Relaxed structures from a DFT study of these cases:
- MoO2Br2 adsorbed on a full inhibitor layer of (dimethylamino)trimethylsilane (bound by SiMe3(NMe2) + H* → SiC3H9* + C2H7N; 2.8 per nm²) on amorphous SiO2 with 4.1 OH per nm²
- the reaction O-H* + MoO2Br2 → O-MoO2Br* + HBr at a full inhibitor layer of (dimethylamino)trimethylsilane (bound by SiMe3(NMe2) + H* → SiC3H9* + C2H7N; 2.8 per nm²) on amorphous SiO2 with 4.1 OH per nm²
- the reaction O-[C3H9Si]* + MoO2Br2 → O-MoOBr2(O[C3H9Si])* at a full inhibitor layer of (dimethylamino)trimethylsilane (bound by SiMe3(NMe2) + H* → SiC3H9* + C2H7N; 2.8 per nm²) on amorphous SiO2 with 4.1 OH per nm²
- MoO2Br2 adsorbed on a full inhibitor layer of (dimethylamino)trimethylsilane (bound by SiMe3(NMe2) + H* → SiC3H9* + C2H7N; 2.8 per nm²), less one molecule per cell, on amorphous SiO2 with 4.1 OH per nm²
- the reaction O-H* + MoO2Br2 → O-MoO2Br* + HBr at a full inhibitor layer of (dimethylamino)trimethylsilane (bound by SiMe3(NMe2) + H* → SiC3H9* + C2H7N; 2.8 per nm²), less one molecule per cell, on amorphous SiO2 with 4.1 OH per nm²
- the reaction O-[C3H9Si]* + MoO2Br2 → O-MoO2Br* + [C3H9Si]Br at a full inhibitor layer of (dimethylamino)trimethylsilane (bound by SiMe3(NMe2) + H* → SiC3H9* + C2H7N; 2.8 per nm²), less one molecule per cell, on amorphous SiO2 with 4.1 OH per nm²

They can include metastable forms and reference structures, such as a clean host or a free molecule. Learned potentials proposed many of the starting structures, and made any amorphous part.

A slab (C12H44O60Si33), relaxed in r2SCAN+rVV10 with the first 34 atoms held:
149
Lattice="12.0481 0 0 -0.1842 12.0409 0 0 0 27.5" pbc="T T F"
H 6.495 8.504 6
H 1.397 2.37 6.221
H 5.891 4.253 6.189
H 11.44 11.547 6.235
O 0.269 11.591 6.618
O 0.771 2.226 6.933
O 8.161 3.645 7.092
H 10.633 4.226 7.212
Si 6.606 3.958 7.436
Si 6.571 8.685 7.449
Si 0.771 0.764 7.654
O 7.192 10.182 7.743
H 2.94 4.14 7.884
Si 9.444 3.98 8.027
O 5.941 2.668 8.148
O 7.549 7.546 8.092
O 5.076 8.57 8.086
O 2.237 0.405 8.21
O 6.488 5.182 8.481
O 9.145 0.083 8.704
O 11.695 0.874 8.784
O 9.067 5.368 8.81
O 3.884 10.753 8.875
O 9.703 2.679 8.951
Si 7.654 6.183 8.968
Si 7.948 10.878 9
Si 3.326 0.06 9.347
Si 10.2 1.178 9.301
Si 4.285 9.267 9.312
O 8.806 9.659 9.647
O 2.968 8.441 9.835
O 6.863 11.426 10.101
O 5.329 9.28 10.562
O 2.308 11.819 10.685
Si 3.005 4.301 9.331
O 3.022 5.897 9.467
O 4.47 1.161 9.661
Si 5.356 2.516 9.657
O 4.367 3.738 9.99
O 1.784 3.62 10.156
O 7.338 6.458 10.526
Si 2.858 7.025 10.58
O 6.542 2.635 10.76
O 10.347 1.101 10.906
Si 9.198 9.495 11.214
O 1.415 6.78 11.291
O 10.675 10.068 11.45
O 11.751 3.263 11.617
O 4.137 7.039 11.591
O 9.05 3.171 11.741
Si 1.32 3.326 11.684
O 9.04 7.983 11.74
Si 7.102 11.491 11.712
Si 10.454 2.355 11.943
Si 5.001 8.392 11.923
Si 7.604 2.464 11.967
Si 7.717 7.069 11.969
Si 2.004 0.315 12.122
O 7.913 0.882 12.075
O 8.172 10.367 12.094
O 2.016 1.946 12.212
O 0.3 11.903 12.35
O 6.434 7.927 12.52
O 1.752 4.581 12.655
O 5.859 11.287 12.73
Si 1.206 6.117 12.762
Si 11.396 10.676 12.758
O 4.027 9.255 12.887
O 8.098 5.926 13.028
O 0.285 9.443 13.241
O 2.743 11.628 13.237
O 10.693 1.803 13.435
O 7.055 2.89 13.434
O 11.765 6.071 13.416
O 1.937 7.229 13.718
O 10.312 11.263 13.831
Si 3.375 10.303 13.935
Si 1.14 8.551 14.28
Si 5.909 11.376 14.374
Si 10.168 0.696 14.49
O 9.398 4.115 14.466
Si 8.669 5.577 14.499
O 6.087 0.885 14.8
O 8.64 1.134 14.835
Si 7.266 1.993 14.789
H 4.113 2.911 14.763
H 4.713 4.572 14.897
Si 11.378 6.532 14.948
O 2.276 9.537 14.856
O 4.516 10.791 14.948
O 9.777 6.678 14.968
O 7.125 10.542 14.985
H 10.103 3.956 15.102
H 1.86 1.058 15.245
O 0.03 7.969 15.307
C 4.302 3.729 15.461
O 7.47 5.589 15.575
H 9.534 8.963 15.604
H 1.192 2.598 15.784
O 10.923 0.758 15.891
H 3.338 4.038 15.871
H 7.305 4.688 15.899
H 6.403 7.686 15.985
C 1.519 1.612 16.126
O 6.975 2.918 16.094
O 11.941 5.498 16.062
H 2.833 6.354 16.141
H 0.291 10.327 16.362
C 9.228 9.464 16.52
Si 7.431 9.895 16.492
H 9.828 10.37 16.624
H 2.388 1.741 16.771
Si 5.472 3.23 16.818
C 6.291 8.452 16.754
H 5.252 8.792 16.755
Si 0.139 0.672 16.942
H 2.264 7.832 16.916
C 2.368 6.754 17.044
H 4.636 0.904 17.141
C 0.461 10.945 17.243
H 9.462 8.803 17.358
H 5.922 5.58 17.528
Si 0.745 5.928 17.456
H 1.525 10.877 17.489
H 7.792 0.085 17.569
H 6.492 7.978 17.718
C 4.884 1.753 17.779
C 7.094 11.187 17.792
H 1.632 3.633 17.86
H 3.072 6.593 17.866
H 6.027 11.391 17.885
C 5.752 4.623 18.021
H 11.553 8.007 17.953
H -0.108 10.502 18.063
H 3.993 2.032 18.349
H 10.961 2.29 18.365
C 1.097 4.391 18.433
H 5.642 1.437 18.498
C 11.518 1.368 18.535
C 11.716 7.059 18.468
H 6.604 4.418 18.675
H 4.867 4.723 18.657
H 10.742 6.606 18.672
H 0.188 3.939 18.826
H 7.448 10.837 18.766
H 10.823 0.639 18.96
H 0.245 1.562 19.278
H 1.723 4.666 19.287
H 0.142 7.276 19.428

A slab (Br2C12H44MoO62Si33), relaxed in r2SCAN+rVV10 with the first 34 atoms held:
154
Lattice="12.0481 0 0 -0.1842 12.0409 0 0 0 27.5" pbc="T T F"
H 6.495 8.504 6
H 1.397 2.37 6.221
H 5.891 4.253 6.189
H 11.44 11.547 6.235
O 0.269 11.591 6.618
O 0.771 2.226 6.933
O 8.161 3.645 7.092
H 10.633 4.226 7.212
Si 6.606 3.958 7.436
Si 6.571 8.685 7.449
Si 0.771 0.764 7.654
O 7.192 10.182 7.743
H 2.94 4.14 7.884
Si 9.444 3.98 8.027
O 5.941 2.668 8.148
O 7.549 7.546 8.092
O 5.076 8.57 8.086
O 2.237 0.405 8.21
O 6.488 5.182 8.481
O 9.145 0.083 8.704
O 11.695 0.874 8.784
O 9.067 5.368 8.81
O 3.884 10.753 8.875
O 9.703 2.679 8.951
Si 7.654 6.183 8.968
Si 7.948 10.878 9
Si 3.326 0.06 9.347
Si 10.2 1.178 9.301
Si 4.285 9.267 9.312
O 8.806 9.659 9.647
O 2.968 8.441 9.835
O 6.863 11.426 10.101
O 5.329 9.28 10.562
O 2.308 11.819 10.685
Si 3 4.307 9.329
O 3.025 5.901 9.476
O 4.474 1.161 9.665
Si 5.354 2.521 9.66
O 4.359 3.738 9.988
O 1.774 3.628 10.148
O 7.324 6.461 10.521
Si 2.855 7.029 10.587
O 6.526 2.67 10.783
O 10.345 1.099 10.902
Si 9.192 9.485 11.215
O 1.413 6.789 11.297
O 10.675 10.038 11.443
O 11.738 3.27 11.599
O 4.126 7.055 11.608
Si 1.304 3.333 11.673
O 9.027 7.974 11.742
Si 7.106 11.493 11.72
O 9.056 3.173 11.753
Si 10.458 2.347 11.942
Si 4.996 8.404 11.931
O 7.922 0.891 12.014
Si 7.609 2.467 11.966
Si 7.701 7.062 11.966
Si 1.985 0.327 12.102
O 8.182 10.372 12.103
O 1.999 1.953 12.202
O 0.281 11.903 12.28
O 6.43 7.935 12.52
O 1.73 4.579 12.653
Si 11.457 10.632 12.716
Si 1.184 6.113 12.759
O 5.906 11.323 12.803
O 4.045 9.283 12.906
O 8.056 5.9 13.012
O 0.401 9.417 13.121
O 2.696 11.624 13.222
O 10.738 1.758 13.412
O 11.725 6.092 13.368
O 7.101 2.828 13.476
O 1.931 7.188 13.744
Si 3.342 10.321 13.934
O 10.458 11.182 13.884
Si 1.144 8.535 14.251
O 9.467 4.136 14.396
Si 10.27 0.63 14.47
Si 8.64 5.543 14.478
Si 5.888 11.38 14.453
O 8.688 0.903 14.678
Si 7.408 1.879 14.767
O 6.152 0.881 14.935
Si 11.313 6.555 14.892
O 9.708 6.694 14.936
O 2.263 9.525 14.861
O 4.434 10.886 14.953
H 6.009 7.543 15.114
H 1.827 0.488 15.235
H 9.97 3.92 15.192
O -0.046 8.007 15.215
O 6.974 10.438 15.155
O 7.428 5.488 15.546
O 10.965 0.847 15.893
H 4.213 2.471 15.937
H 7.265 4.584 15.852
H 4.662 8.346 15.937
O 11.905 5.553 16.017
C 5.699 8.019 16.043
H 1.673 2.029 16.058
O 7.487 2.778 16.135
C 1.686 0.948 16.216
H 4.897 4.091 16.16
H 2.838 6.29 16.236
H 9.074 8.613 16.235
H 11.525 10.05 16.24
H 3.202 3.798 16.524
Si 6.772 9.466 16.507
C 4.2 3.357 16.573
H 2.562 0.694 16.814
H 5.727 7.25 16.818
H 2.206 7.835 16.8
Si 0.089 0.35 16.954
C 2.301 6.779 17.052
C 8.485 9.022 17.056
C -0.12 10.542 17.123
H 0.882 10.143 17.301
Si 0.662 5.972 17.431
H 8.988 9.918 17.427
H 4.891 10.712 17.544
O 8.526 0.737 17.716
H 1.217 3.564 17.74
Br 9.563 4.031 17.807
Mo 7.856 2.239 17.947
H 2.94 6.726 17.939
H 11.314 7.972 17.856
H 8.47 8.282 17.861
C 5.89 10.406 17.862
H 11.3 10.251 17.968
O 6.072 2.049 18.232
H 6.438 11.289 18.19
Si 4.642 2.967 18.334
C 0.996 4.412 18.39
C 11.633 7.106 18.437
C 11.763 1.043 18.637
H 11.656 2.124 18.664
H 5.848 5.088 18.736
H 5.775 9.752 18.732
H 10.741 6.594 18.803
H 3.521 0.841 18.861
H 10.836 0.603 19.013
H 0.152 4.137 19.022
H 1.856 4.568 19.046
H 0.51 0.76 19.334
C 3.504 1.849 19.279
H 2.475 2.207 19.274
C 5.081 4.515 19.266
H 0.136 7.477 19.307
H 4.208 5.165 19.365
H 3.84 1.783 20.317
H 5.453 4.293 20.267
Br 8.18 2.449 20.405

A slab (Br2C9H36MoO62Si32), relaxed in r2SCAN+rVV10 with the first 34 atoms held:
142
Lattice="12.0481 0 0 -0.1842 12.0409 0 0 0 27.5" pbc="T T F"
H 6.495 8.504 6
H 1.397 2.37 6.221
H 5.891 4.253 6.189
H 11.44 11.547 6.235
O 0.269 11.591 6.618
O 0.771 2.226 6.933
O 8.161 3.645 7.092
H 10.633 4.226 7.212
Si 6.606 3.958 7.436
Si 6.571 8.685 7.449
Si 0.771 0.764 7.654
O 7.192 10.182 7.743
H 2.94 4.14 7.884
Si 9.444 3.98 8.027
O 5.941 2.668 8.148
O 7.549 7.546 8.092
O 5.076 8.57 8.086
O 2.237 0.405 8.21
O 6.488 5.182 8.481
O 9.145 0.083 8.704
O 11.695 0.874 8.784
O 9.067 5.368 8.81
O 3.884 10.753 8.875
O 9.703 2.679 8.951
Si 7.654 6.183 8.968
Si 7.948 10.878 9
Si 3.326 0.06 9.347
Si 10.2 1.178 9.301
Si 4.285 9.267 9.312
O 8.806 9.659 9.647
O 2.968 8.441 9.835
O 6.863 11.426 10.101
O 5.329 9.28 10.562
O 2.308 11.819 10.685
Si 3.015 4.304 9.326
O 3.05 5.9 9.448
O 4.473 1.159 9.661
Si 5.356 2.515 9.657
O 4.372 3.738 9.991
O 1.793 3.626 10.149
O 7.288 6.455 10.515
Si 2.863 7.019 10.567
O 6.541 2.638 10.761
O 10.334 1.098 10.907
Si 9.212 9.478 11.211
O 1.414 6.772 11.251
O 10.692 10.016 11.496
O 11.736 3.273 11.552
O 4.137 7.039 11.586
O 9.041 3.185 11.746
Si 1.303 3.33 11.667
O 9.004 7.962 11.707
Si 7.115 11.474 11.719
Si 10.45 2.372 11.916
Si 7.667 7.079 11.944
Si 4.968 8.408 11.92
Si 7.6 2.462 11.967
Si 1.995 0.3 12.128
O 7.897 0.878 12.073
O 8.206 10.369 12.092
O 1.974 1.935 12.196
O 0.307 11.844 12.365
O 6.407 7.964 12.533
O 1.705 4.586 12.645
Si 1.177 6.134 12.729
Si 11.385 10.644 12.817
O 5.917 11.208 12.781
O 3.985 9.26 12.875
O 7.973 5.945 13.044
O 11.711 6.15 13.31
O 2.74 11.63 13.255
O 10.691 1.877 13.424
O 7.075 2.871 13.446
O 0.202 9.404 13.392
O 1.935 7.225 13.68
O 10.307 11.313 13.847
Si 3.349 10.292 13.954
Si 1.136 8.489 14.355
Si 5.93 11.314 14.426
Si 10.219 0.758 14.494
Si 8.338 6.142 14.62
H 4.255 3.5 14.67
O 9.692 7.033 14.713
O 6.096 0.841 14.805
O 8.673 1.142 14.832
Si 7.267 1.943 14.779
H 5.205 4.987 14.793
Si 11.228 6.557 14.832
H 6.595 7.501 14.831
O 2.264 9.515 14.882
H 1.931 1.813 14.96
O 4.518 10.739 14.955
H 0.808 3.175 15.128
O 7.119 10.514 15.146
C 4.614 4.266 15.362
O 8.733 4.775 15.381
O 7.1 6.878 15.365
O 0.1 7.789 15.388
C 1.379 2.424 15.679
H 8.057 4.147 15.716
H 3.737 4.794 15.749
O 11.04 0.857 15.855
H 10.609 4.775 15.911
O 11.411 5.317 15.856
O 7.034 2.904 16.064
H 2.11 2.96 16.288
H 9.946 10.136 16.333
H 9.235 8.528 16.444
H 1.36 11.321 16.593
Si 5.607 3.523 16.747
Si 0.271 1.399 16.76
O 2.602 6.998 16.768
Si 7.517 10.291 16.765
H 4.413 1.349 16.914
C 9.205 9.532 16.861
H 6.162 8.228 17.129
H 8.561 0.521 17.346
H 5.217 9.69 17.448
C 0.971 11.936 17.409
H 6.805 0.445 17.534
H 6.668 5.636 17.502
C 4.674 2.159 17.599
C 6.203 9.231 17.555
C 7.548 11.927 17.661
H 11.103 3.298 17.791
H 9.51 9.478 17.911
H 2.003 0.182 18.037
H 3.745 2.573 18.003
C 6.194 4.779 17.982
H 0.304 11.311 18.008
C 11.619 2.408 18.158
O 2.339 4.806 18.323
Mo 2.153 6.478 18.299
H 5.238 1.742 18.435
H 5.353 5.149 18.573
H 6.408 9.129 18.624
H 6.908 4.328 18.675
H 7.664 11.731 18.732
H 10.91 1.825 18.751
H 0.37 2.749 18.822
Br -0.101 7.087 18.792
Br 3.635 7.453 19.904

A slab (Br2C9H36MoO62Si32), relaxed in r2SCAN+rVV10 with the first 34 atoms held:
142
Lattice="12.0481 0 0 -0.1842 12.0409 0 0 0 27.5" pbc="T T F"
H 6.495 8.504 6
H 1.397 2.37 6.221
H 5.891 4.253 6.189
H 11.44 11.547 6.235
O 0.269 11.591 6.618
O 0.771 2.226 6.933
O 8.161 3.645 7.092
H 10.633 4.226 7.212
Si 6.606 3.958 7.436
Si 6.571 8.685 7.449
Si 0.771 0.764 7.654
O 7.192 10.182 7.743
H 2.94 4.14 7.884
Si 9.444 3.98 8.027
O 5.941 2.668 8.148
O 7.549 7.546 8.092
O 5.076 8.57 8.086
O 2.237 0.405 8.21
O 6.488 5.182 8.481
O 9.145 0.083 8.704
O 11.695 0.874 8.784
O 9.067 5.368 8.81
O 3.884 10.753 8.875
O 9.703 2.679 8.951
Si 7.654 6.183 8.968
Si 7.948 10.878 9
Si 3.326 0.06 9.347
Si 10.2 1.178 9.301
Si 4.285 9.267 9.312
O 8.806 9.659 9.647
O 2.968 8.441 9.835
O 6.863 11.426 10.101
O 5.329 9.28 10.562
O 2.308 11.819 10.685
Si 3.015 4.303 9.326
O 3.047 5.899 9.445
O 4.471 1.161 9.661
Si 5.355 2.515 9.654
O 4.375 3.74 9.991
O 1.799 3.617 10.149
O 7.293 6.451 10.518
Si 2.863 7.017 10.564
O 6.547 2.639 10.749
O 10.338 1.101 10.908
O 1.415 6.768 11.248
Si 9.212 9.479 11.213
O 11.738 3.279 11.546
O 10.692 10.016 11.505
O 4.14 7.035 11.581
O 9.041 3.189 11.743
Si 1.306 3.325 11.667
O 9.005 7.963 11.708
Si 7.114 11.477 11.719
Si 10.453 2.379 11.912
Si 7.667 7.081 11.947
Si 4.969 8.405 11.918
Si 7.6 2.467 11.958
Si 2.001 0.29 12.134
O 7.897 0.883 12.07
O 8.203 10.37 12.091
O 1.966 1.925 12.199
O 0.322 11.816 12.39
O 6.408 7.966 12.53
O 1.713 4.581 12.642
Si 1.182 6.129 12.727
Si 11.37 10.639 12.837
O 5.916 11.216 12.781
O 3.987 9.255 12.873
O 7.969 5.959 13.06
O 11.719 6.138 13.312
O 2.759 11.627 13.257
O 10.698 1.889 13.421
O 7.055 2.888 13.425
O 0.143 9.384 13.45
O 1.94 7.225 13.674
O 10.286 11.333 13.842
Si 3.358 10.282 13.957
Si 1.125 8.475 14.367
Si 5.931 11.333 14.426
Si 10.2 0.779 14.487
H 4.267 3.44 14.6
Si 8.336 6.167 14.635
O 9.708 7.031 14.721
O 6.071 0.863 14.793
O 8.654 1.177 14.809
Si 7.243 1.966 14.762
H 5.109 4.986 14.786
Si 11.236 6.52 14.842
H 1.817 1.729 14.889
H 6.564 7.506 14.864
O 2.259 9.508 14.871
O 4.534 10.723 14.957
O 7.151 10.582 15.144
H 0.862 3.182 15.241
C 4.55 4.213 15.319
O 8.706 4.791 15.394
O 7.112 6.914 15.389
O 0.147 7.717 15.421
C 1.388 2.336 15.691
H 8.02 4.171 15.723
H 3.628 4.672 15.685
O 11.361 5.244 15.826
O 10.998 0.876 15.861
H 10.524 4.752 15.871
O 7 2.928 16.045
H 9.356 8.692 16.241
H 2.222 2.738 16.268
H 10.081 10.298 16.304
H 1.271 11.209 16.567
Si 5.557 3.516 16.717
O 3.931 7.369 16.667
Si 7.646 10.407 16.741
Si 0.256 1.334 16.769
C 9.332 9.647 16.761
H 4.413 1.311 16.922
H 6.266 8.38 17.166
H 8.708 0.645 17.317
C 0.906 11.834 17.386
H 6.953 0.566 17.518
H 6.408 5.728 17.459
C 7.882 0.007 17.631
C 4.675 2.131 17.594
C 6.387 9.363 17.621
H 5.413 9.861 17.626
O 1.897 8.701 17.847
H 9.634 9.476 17.799
H 11.199 3.272 17.861
C 6.087 4.804 17.943
H 1.952 0.037 18.013
H 3.749 2.519 18.03
Mo 2.937 7.399 18.021
H 0.226 11.221 17.982
Br 1.692 5.363 18.114
C 11.639 2.33 18.195
H 5.274 1.732 18.415
H 6.907 4.434 18.563
H 5.26 5.042 18.616
H 10.871 1.766 18.729
H 6.693 9.22 18.66
H 7.821 11.841 18.699
H 0.381 2.569 18.912
Br 4.197 7.688 20.04

A slab (Br2C9H36MoO62Si32), relaxed in r2SCAN+rVV10 with the first 34 atoms held:
142
Lattice="12.0481 0 0 -0.1842 12.0409 0 0 0 27.5" pbc="T T F"
H 6.495 8.504 6
H 1.397 2.37 6.221
H 5.891 4.253 6.189
H 11.44 11.547 6.235
O 0.269 11.591 6.618
O 0.771 2.226 6.933
O 8.161 3.645 7.092
H 10.633 4.226 7.212
Si 6.606 3.958 7.436
Si 6.571 8.685 7.449
Si 0.771 0.764 7.654
O 7.192 10.182 7.743
H 2.94 4.14 7.884
Si 9.444 3.98 8.027
O 5.941 2.668 8.148
O 7.549 7.546 8.092
O 5.076 8.57 8.086
O 2.237 0.405 8.21
O 6.488 5.182 8.481
O 9.145 0.083 8.704
O 11.695 0.874 8.784
O 9.067 5.368 8.81
O 3.884 10.753 8.875
O 9.703 2.679 8.951
Si 7.654 6.183 8.968
Si 7.948 10.878 9
Si 3.326 0.06 9.347
Si 10.2 1.178 9.301
Si 4.285 9.267 9.312
O 8.806 9.659 9.647
O 2.968 8.441 9.835
O 6.863 11.426 10.101
O 5.329 9.28 10.562
O 2.308 11.819 10.685
Si 3.013 4.302 9.327
O 3.049 5.899 9.444
O 4.473 1.159 9.661
Si 5.356 2.515 9.656
O 4.37 3.737 9.994
O 1.792 3.624 10.15
O 7.293 6.454 10.517
Si 2.866 7.017 10.563
O 6.543 2.641 10.756
O 10.335 1.1 10.909
O 1.418 6.77 11.248
Si 9.214 9.48 11.211
O 10.694 10.021 11.493
O 11.735 3.275 11.555
O 4.144 7.033 11.579
Si 1.303 3.327 11.669
O 9.011 7.962 11.708
Si 7.113 11.474 11.72
O 9.038 3.185 11.757
Si 10.449 2.373 11.921
Si 7.675 7.077 11.947
Si 4.974 8.403 11.918
Si 7.595 2.463 11.968
Si 2.001 0.297 12.131
O 7.894 0.88 12.07
O 8.204 10.367 12.091
O 1.972 1.932 12.198
O 0.319 11.83 12.382
O 6.412 7.961 12.532
O 1.709 4.584 12.646
Si 1.181 6.132 12.726
Si 11.376 10.643 12.823
O 5.919 11.209 12.788
O 3.987 9.253 12.871
O 7.987 5.948 13.05
O 11.716 6.153 13.305
O 2.759 11.631 13.252
O 10.694 1.876 13.429
O 7.048 2.875 13.438
O 0.168 9.39 13.414
O 1.942 7.224 13.677
O 10.292 11.317 13.839
Si 3.358 10.288 13.948
Si 1.128 8.482 14.353
Si 5.934 11.318 14.435
Si 10.197 0.761 14.492
Si 8.348 6.139 14.628
H 4.234 3.445 14.731
O 9.709 7.019 14.728
O 6.072 0.846 14.811
O 8.649 1.153 14.809
Si 7.242 1.952 14.777
Si 11.243 6.533 14.838
H 6.623 7.522 14.836
H 5.084 4.991 14.883
O 2.26 9.514 14.865
H 1.824 1.612 14.953
O 4.529 10.714 14.958
O 7.139 10.542 15.152
H 0.956 3.111 15.341
C 4.549 4.216 15.439
O 8.73 4.768 15.386
O 7.11 6.884 15.368
O 0.129 7.754 15.406
H 8.05 4.148 15.726
C 1.429 2.223 15.769
O 11.433 5.273 15.833
O 10.988 0.847 15.868
H 3.642 4.666 15.852
H 10.628 4.737 15.905
O 7.019 2.912 16.063
H 10.018 10.19 16.297
H 2.275 2.562 16.366
H 9.297 8.583 16.368
H 1.19 11.107 16.607
Si 0.236 1.26 16.816
Si 5.608 3.513 16.796
C 9.278 9.575 16.814
Si 7.593 10.34 16.762
H 4.472 1.313 17.042
H 6.225 8.296 17.138
H 8.651 0.573 17.322
Br 3.096 7.515 17.371
C 0.817 11.72 17.431
H 6.899 0.495 17.547
H 6.644 5.659 17.483
H 5.324 9.768 17.538
C 6.303 9.285 17.589
C 4.739 2.141 17.702
C 7.645 11.977 17.652
H 11.223 3.224 17.894
H 9.593 9.486 17.858
C 6.203 4.8 17.992
H 0.093 11.122 17.991
H 3.818 2.539 18.137
O 1.894 4.494 18.112
H 1.662 11.929 18.093
C 11.603 2.257 18.231
H 5.346 1.752 18.523
H 5.371 5.167 18.6
H 6.549 9.149 18.646
H 10.786 1.719 18.719
H 6.946 4.378 18.674
Mo 1.788 6.052 18.734
H 7.784 11.778 18.719
H 0.326 2.452 18.98
Br 11.558 6.746 18.977
O 2.489 6.006 20.256

A slab (C9H36O60Si32), relaxed in r2SCAN+rVV10 with the first 34 atoms held:
137
Lattice="12.0481 0 0 -0.1842 12.0409 0 0 0 27.5" pbc="T T F"
H 6.495 8.504 6
H 1.397 2.37 6.221
H 5.891 4.253 6.189
H 11.44 11.547 6.235
O 0.269 11.591 6.618
O 0.771 2.226 6.933
O 8.161 3.645 7.092
H 10.633 4.226 7.212
Si 6.606 3.958 7.436
Si 6.571 8.685 7.449
Si 0.771 0.764 7.654
O 7.192 10.182 7.743
H 2.94 4.14 7.884
Si 9.444 3.98 8.027
O 5.941 2.668 8.148
O 7.549 7.546 8.092
O 5.076 8.57 8.086
O 2.237 0.405 8.21
O 6.488 5.182 8.481
O 9.145 0.083 8.704
O 11.695 0.874 8.784
O 9.067 5.368 8.81
O 3.884 10.753 8.875
O 9.703 2.679 8.951
Si 7.654 6.183 8.968
Si 7.948 10.878 9
Si 3.326 0.06 9.347
Si 10.2 1.178 9.301
Si 4.285 9.267 9.312
O 8.806 9.659 9.647
O 2.968 8.441 9.835
O 6.863 11.426 10.101
O 5.329 9.28 10.562
O 2.308 11.819 10.685
Si 3.013 4.303 9.327
O 3.041 5.898 9.453
O 4.472 1.16 9.661
Si 5.355 2.515 9.656
O 4.373 3.739 9.991
O 1.795 3.617 10.147
O 7.29 6.452 10.516
Si 2.86 7.02 10.569
O 6.543 2.638 10.757
O 10.337 1.1 10.907
Si 9.213 9.48 11.212
O 1.413 6.776 11.26
O 10.693 10.014 11.502
O 11.738 3.276 11.555
O 4.138 7.038 11.584
O 9.041 3.187 11.744
Si 1.305 3.327 11.667
O 9.007 7.962 11.703
Si 7.115 11.476 11.719
Si 10.451 2.375 11.915
Si 7.671 7.079 11.943
Si 4.971 8.406 11.919
Si 7.601 2.464 11.964
Si 1.994 0.295 12.13
O 7.899 0.88 12.071
O 8.204 10.369 12.091
O 1.97 1.929 12.199
O 0.309 11.833 12.373
O 6.41 7.963 12.53
O 1.717 4.584 12.641
Si 1.184 6.13 12.737
Si 11.378 10.641 12.829
O 5.917 11.215 12.782
O 3.991 9.258 12.877
O 7.986 5.953 13.047
O 11.727 6.135 13.335
O 2.741 11.624 13.256
O 10.689 1.88 13.424
O 7.07 2.877 13.439
O 0.181 9.397 13.42
O 1.946 7.225 13.684
O 10.297 11.319 13.848
Si 3.353 10.288 13.955
Si 1.134 8.483 14.364
Si 5.928 11.325 14.427
Si 10.209 0.765 14.494
H 4.254 3.537 14.642
Si 8.351 6.164 14.622
O 9.714 7.04 14.719
O 6.086 0.852 14.804
O 8.664 1.154 14.83
Si 7.258 1.954 14.776
H 5.216 5.016 14.757
H 6.639 7.565 14.824
H 1.891 1.828 14.923
Si 11.244 6.541 14.861
O 2.27 9.505 14.882
O 4.519 10.741 14.956
H 0.779 3.191 15.145
O 7.121 10.532 15.148
C 4.618 4.304 15.33
O 8.721 4.795 15.39
O 7.116 6.918 15.355
O 0.135 7.76 15.416
C 1.361 2.428 15.666
H 8.042 4.166 15.712
H 3.745 4.84 15.713
O 11.027 0.864 15.856
H 10.565 4.782 15.929
O 11.387 5.295 15.878
O 7.022 2.921 16.056
H 2.113 2.948 16.262
H 9.291 8.628 16.344
H 9.968 10.254 16.373
H 1.352 11.306 16.527
Si 5.602 3.566 16.725
Si 0.272 1.384 16.752
C 9.233 9.595 16.84
Si 7.531 10.319 16.767
H 4.377 1.41 16.903
H 6.229 8.229 17.145
H 8.519 0.574 17.344
H 5.246 9.67 17.446
C 0.984 11.913 17.358
H 6.767 0.446 17.544
H 6.741 5.638 17.469
C 4.652 2.217 17.585
C 6.242 9.236 17.561
C 7.527 11.955 17.663
H 11.144 3.278 17.838
C 6.18 4.835 17.948
H 9.527 9.459 17.885
H 2.031 0.147 17.97
H 3.73 2.635 17.999
H 0.331 11.281 17.966
C 11.636 2.364 18.177
H 5.218 1.793 18.417
H 5.323 5.291 18.451
H 6.444 9.15 18.633
H 10.91 1.775 18.742
H 6.811 4.379 18.714
H 7.657 11.761 18.732
H 0.384 2.66 18.866
